Relaxed structures: Y2IrSi2

In Y2IrSi2, one Si atom in 12 (next to 1 Ir, 1 Si and 7 Y) was replaced by Ni, Zn or Ge. All runs used one cell of 30 atoms, in which the atoms and the lattice relaxed.

Ni substituting for Si (next to 1 Ir, 1 Si and 7 Y) in Y2IrSi2 (C2/m), 1 in 12, relaxed in r2SCAN:
30
Lattice="-5.3258 -6.2812 -0.0021 -5.3258 6.2812 -0.0021 4.8643 0 -8.7941" pbc="T T T"
Si 0.751 -4.177 -8.245
Si 0.798 0 -8.182
Si 0.751 4.177 -8.245
Ir 1.85 -2.114 -7.686
Ir -3.504 0 -7.746
Ir 1.85 2.114 -7.686
Y -1.255 -2.062 -7.235
Y -6.592 0 -7.196
Y -1.255 2.062 -7.235
Si -2.231 -4.161 -5.481
Si -2.245 0 -5.467
Si -2.231 4.161 -5.481
Y -4.338 -2.047 -5.355
Y -4.338 2.047 -5.355
Y 1.01 0 -5.331
Y -6.781 0 -3.466
Ni -3.659 0 -3.54
Y -1.509 -2.01 -3.41
Y -1.509 2.01 -3.41
Si -3.57 -4.151 -3.3
Si -3.57 4.151 -3.3
Y -4.481 -1.961 -1.597
Y 0.815 0 -1.576
Y -4.481 1.961 -1.597
Ir -7.624 -2.111 -1.095
Ir -7.624 2.111 -1.095
Ir -2.23 0 -0.982
Si -6.583 0 -0.592
Si -6.513 -4.175 -0.543
Si -6.513 4.175 -0.543

Ni substituting for Si (next to 1 Ir, 1 Si and 7 Y) in Y2IrSi2 (C2/m), 1 in 12, relaxed in PBEsol:
30
Lattice="-5.2748 -6.2329 0.0011 -5.2748 6.2329 0.0011 4.823 0 -8.7132" pbc="T T T"
Si 0.738 -4.148 -8.159
Si 0.738 4.148 -8.159
Si 0.759 0 -8.112
Ir -3.455 0 -7.665
Ir 1.84 -2.092 -7.616
Ir 1.84 2.092 -7.616
Y -1.232 -2.059 -7.153
Y -1.232 2.059 -7.153
Y -6.515 0 -7.124
Si -2.205 -4.135 -5.427
Si -2.226 0 -5.424
Si -2.205 4.135 -5.427
Y -4.304 -2.036 -5.289
Y 0.992 0 -5.283
Y -4.304 2.036 -5.289
Ni -3.576 0 -3.474
Y -1.474 -2.011 -3.393
Y -6.711 0 -3.42
Y -1.474 2.011 -3.393
Si -3.542 -4.127 -3.267
Si -3.542 4.127 -3.267
Y -4.445 -1.968 -1.586
Y 0.785 0 -1.565
Y -4.445 1.968 -1.586
Ir -7.554 -2.089 -1.084
Ir -7.554 2.089 -1.084
Ir -2.23 0 -0.987
Si -6.484 0 -0.57
Si -6.44 -4.143 -0.548
Si -6.44 4.143 -0.548

Ni substituting for Si (next to 1 Ir, 1 Si and 7 Y) in Y2IrSi2 (C2/m), 1 in 12, relaxed in r2SCAN+rVV10:
30
Lattice="-5.3057 -6.2678 -0.0006 -5.3057 6.2678 -0.0006 4.8484 0 -8.7717" pbc="T T T"
Si 0.747 -4.169 -8.223
Si 0.788 0 -8.164
Si 0.747 4.169 -8.223
Ir 1.843 -2.108 -7.667
Ir -3.488 0 -7.723
Ir 1.843 2.108 -7.667
Y -1.248 -2.06 -7.212
Y -6.564 0 -7.173
Y -1.248 2.06 -7.212
Si -2.22 -4.153 -5.464
Si -2.233 0 -5.451
Si -2.22 4.153 -5.464
Y -4.324 -2.043 -5.339
Y 1.002 0 -5.319
Y -4.324 2.043 -5.339
Y -6.749 0 -3.453
Ni -3.64 0 -3.524
Y -1.496 -2.01 -3.402
Y -1.496 2.01 -3.402
Si -3.558 -4.144 -3.292
Si -3.558 4.144 -3.292
Y -4.465 -1.962 -1.594
Y 0.81 0 -1.574
Y -4.465 1.962 -1.594
Ir -7.593 -2.105 -1.09
Ir -7.593 2.105 -1.09
Ir -2.224 0 -0.983
Si -6.549 0 -0.583
Si -6.484 -4.166 -0.541
Si -6.484 4.166 -0.541

Zn substituting for Si (next to 1 Ir, 1 Si and 7 Y) in Y2IrSi2 (C2/m), 1 in 12, relaxed in r2SCAN:
30
Lattice="-5.3284 -6.3016 0.0045 -5.3284 6.3016 0.0045 4.8776 0 -8.8168" pbc="T T T"
Si 0.766 -4.197 -8.253
Si 0.766 4.197 -8.253
Si 0.791 0 -8.242
Ir 1.856 -2.11 -7.702
Ir -3.491 0 -7.728
Ir 1.856 2.11 -7.702
Y -1.248 -2.094 -7.253
Y -1.248 2.094 -7.253
Y -6.572 0 -7.224
Si -2.197 -4.194 -5.495
Si -2.197 0 -5.496
Si -2.197 4.194 -5.495
Y -4.322 -2.109 -5.392
Y 1.02 0 -5.378
Y -4.322 2.109 -5.392
Y -1.458 -2.102 -3.437
Y -6.837 0 -3.427
Zn -3.608 0 -3.373
Y -1.458 2.102 -3.437
Si -3.602 -4.178 -3.311
Si -3.602 4.178 -3.311
Y 0.791 0 -1.57
Y -4.512 -2.071 -1.546
Y -4.512 2.071 -1.546
Ir -7.63 -2.102 -1.096
Ir -7.63 2.102 -1.096
Ir -2.255 0 -1.018
Si -6.539 -4.193 -0.561
Si -6.557 0 -0.566
Si -6.539 4.193 -0.561

Zn substituting for Si (next to 1 Ir, 1 Si and 7 Y) in Y2IrSi2 (C2/m), 1 in 12, relaxed in PBEsol:
30
Lattice="-5.283 -6.2516 0.0049 -5.283 6.2516 0.0049 4.8367 0 -8.729" pbc="T T T"
Si 0.747 -4.164 -8.169
Si 0.762 0 -8.154
Si 0.747 4.164 -8.169
Ir -3.454 0 -7.653
Ir 1.846 -2.092 -7.625
Ir 1.846 2.092 -7.625
Y -1.229 -2.08 -7.17
Y -1.229 2.08 -7.17
Y -6.508 0 -7.142
Si -2.182 -4.16 -5.438
Si -2.181 0 -5.447
Si -2.182 4.16 -5.438
Y -4.296 -2.09 -5.33
Y 1 0 -5.314
Y -4.296 2.09 -5.33
Y -1.431 -2.086 -3.414
Y -6.771 0 -3.398
Y -1.431 2.086 -3.414
Si -3.567 -4.143 -3.277
Zn -3.566 0 -3.333
Si -3.567 4.143 -3.277
Y 0.771 0 -1.565
Y -4.483 -2.056 -1.538
Y -4.483 2.056 -1.538
Ir -7.568 -2.083 -1.087
Ir -7.568 2.083 -1.087
Ir -2.244 0 -1.008
Si -6.47 -4.158 -0.559
Si -6.479 0 -0.559
Si -6.47 4.158 -0.559

Zn substituting for Si (next to 1 Ir, 1 Si and 7 Y) in Y2IrSi2 (C2/m), 1 in 12, relaxed in r2SCAN+rVV10:
30
Lattice="-5.3091 -6.2865 0.0057 -5.3091 6.2865 0.0057 4.862 0 -8.7922" pbc="T T T"
Si 0.76 -4.187 -8.23
Si 0.783 0 -8.218
Si 0.76 4.187 -8.23
Ir 1.851 -2.105 -7.682
Ir -3.477 0 -7.705
Ir 1.851 2.105 -7.682
Y -1.241 -2.089 -7.228
Y -6.546 0 -7.199
Y -1.241 2.089 -7.228
Si -2.187 -4.184 -5.476
Si -2.187 0 -5.478
Si -2.187 4.184 -5.476
Y -4.31 -2.103 -5.375
Y 1.012 0 -5.362
Y -4.31 2.103 -5.375
Y -1.447 -2.096 -3.427
Y -6.806 0 -3.415
Zn -3.594 0 -3.363
Y -1.447 2.096 -3.427
Si -3.588 -4.168 -3.302
Si -3.588 4.168 -3.302
Y 0.787 0 -1.569
Y -4.497 -2.065 -1.544
Y -4.497 2.065 -1.544
Ir -7.602 -2.097 -1.089
Ir -7.602 2.097 -1.089
Ir -2.249 0 -1.016
Si -6.51 -4.183 -0.558
Si -6.526 0 -0.561
Si -6.51 4.183 -0.558

Ge substituting for Si (next to 1 Ir, 1 Si and 7 Y) in Y2IrSi2 (C2/m), 1 in 12, relaxed in r2SCAN:
30
Lattice="-5.3082 -6.3114 0.0097 -5.3082 6.3114 0.0097 4.8676 0 -8.8122" pbc="T T T"
Si 0.776 -4.21 -8.232
Si 0.772 0 -8.219
Si 0.776 4.21 -8.232
Ir 1.856 -2.107 -7.7
Ir -3.45 0 -7.705
Ir 1.856 2.107 -7.7
Y -1.236 -2.11 -7.248
Y -6.545 0 -7.225
Y -1.236 2.11 -7.248
Si -2.162 -4.208 -5.485
Si -2.148 0 -5.526
Si -2.162 4.208 -5.485
Y -4.294 -2.115 -5.364
Y 1.008 0 -5.358
Y -4.294 2.115 -5.364
Y -1.456 -2.09 -3.441
Y -6.78 0 -3.43
Y -1.456 2.09 -3.441
Si -3.588 -4.203 -3.304
Ge -3.656 0 -3.324
Si -3.588 4.203 -3.304
Y 0.798 0 -1.559
Y -4.506 -2.109 -1.536
Y -4.506 2.109 -1.536
Ir -7.599 -2.103 -1.094
Ir -7.599 2.103 -1.094
Ir -2.268 0 -1.049
Si -6.517 -4.203 -0.563
Si -6.513 0 -0.567
Si -6.517 4.203 -0.563

Ge substituting for Si (next to 1 Ir, 1 Si and 7 Y) in Y2IrSi2 (C2/m), 1 in 12, relaxed in PBEsol:
30
Lattice="-5.2679 -6.2588 0.008 -5.2679 6.2588 0.008 4.8281 0 -8.7226" pbc="T T T"
Si 0.751 -4.174 -8.147
Si 0.746 0 -8.137
Si 0.751 4.174 -8.147
Ir 1.844 -2.088 -7.625
Ir -3.422 0 -7.63
Ir 1.844 2.088 -7.625
Y -1.221 -2.093 -7.166
Y -1.221 2.093 -7.166
Y -6.489 0 -7.147
Si -2.138 0 -5.468
Si -2.152 -4.173 -5.432
Si -2.152 4.173 -5.432
Y -4.274 -2.098 -5.302
Y 0.989 0 -5.296
Y -4.274 2.098 -5.302
Y -1.433 -2.078 -3.417
Y -6.719 0 -3.406
Y -1.433 2.078 -3.417
Si -3.557 -4.17 -3.272
Ge -3.615 0 -3.29
Si -3.557 4.17 -3.272
Y 0.783 0 -1.552
Y -4.48 -2.092 -1.531
Y -4.48 2.092 -1.531
Ir -7.547 -2.084 -1.082
Ir -7.547 2.084 -1.082
Ir -2.26 0 -1.042
Si -6.453 -4.169 -0.562
Si -6.448 0 -0.563
Si -6.453 4.169 -0.562

Ge substituting for Si (next to 1 Ir, 1 Si and 7 Y) in Y2IrSi2 (C2/m), 1 in 12, relaxed in r2SCAN+rVV10:
30
Lattice="-5.2916 -6.2962 0.0101 -5.2916 6.2962 0.0101 4.8532 0 -8.7882" pbc="T T T"
Si 0.769 -4.199 -8.21
Si 0.765 0 -8.197
Si 0.769 4.199 -8.21
Ir 1.851 -2.102 -7.681
Ir -3.438 0 -7.684
Ir 1.851 2.102 -7.681
Y -1.23 -2.105 -7.225
Y -6.523 0 -7.202
Y -1.23 2.105 -7.225
Si -2.155 -4.197 -5.469
Si -2.14 0 -5.508
Si -2.155 4.197 -5.469
Y -4.284 -2.11 -5.348
Y 1.002 0 -5.342
Y -4.284 2.11 -5.348
Y -1.447 -2.085 -3.432
Y -6.754 0 -3.421
Y -1.447 2.085 -3.432
Si -3.576 -4.193 -3.295
Ge -3.642 0 -3.315
Si -3.576 4.193 -3.295
Y 0.795 0 -1.558
Y -4.493 -2.103 -1.534
Y -4.493 2.103 -1.534
Ir -7.575 -2.098 -1.087
Ir -7.575 2.098 -1.087
Ir -2.262 0 -1.046
Si -6.491 -4.194 -0.56
Si -6.487 0 -0.564
Si -6.491 4.194 -0.56
